Relaxed crystal structures

Ag2Al2SeS3 (C2), relaxed in r2SCAN:
{"group": "C2", "cell": {"a": 11.92, "b": 5.747, "c": 5.842, "beta": 118.55}, "sites": [["Ag", "4c", 0.134, 0, 0.8701], ["Al", "4c", 0.127, 0.5172, 0.382], ["Se", "2a", 0, 0.2952, 0], ["S", "2b", 0, 0.7186, 0.5], ["S", "4c", 0.2512, 0.267, 0.7026]]}
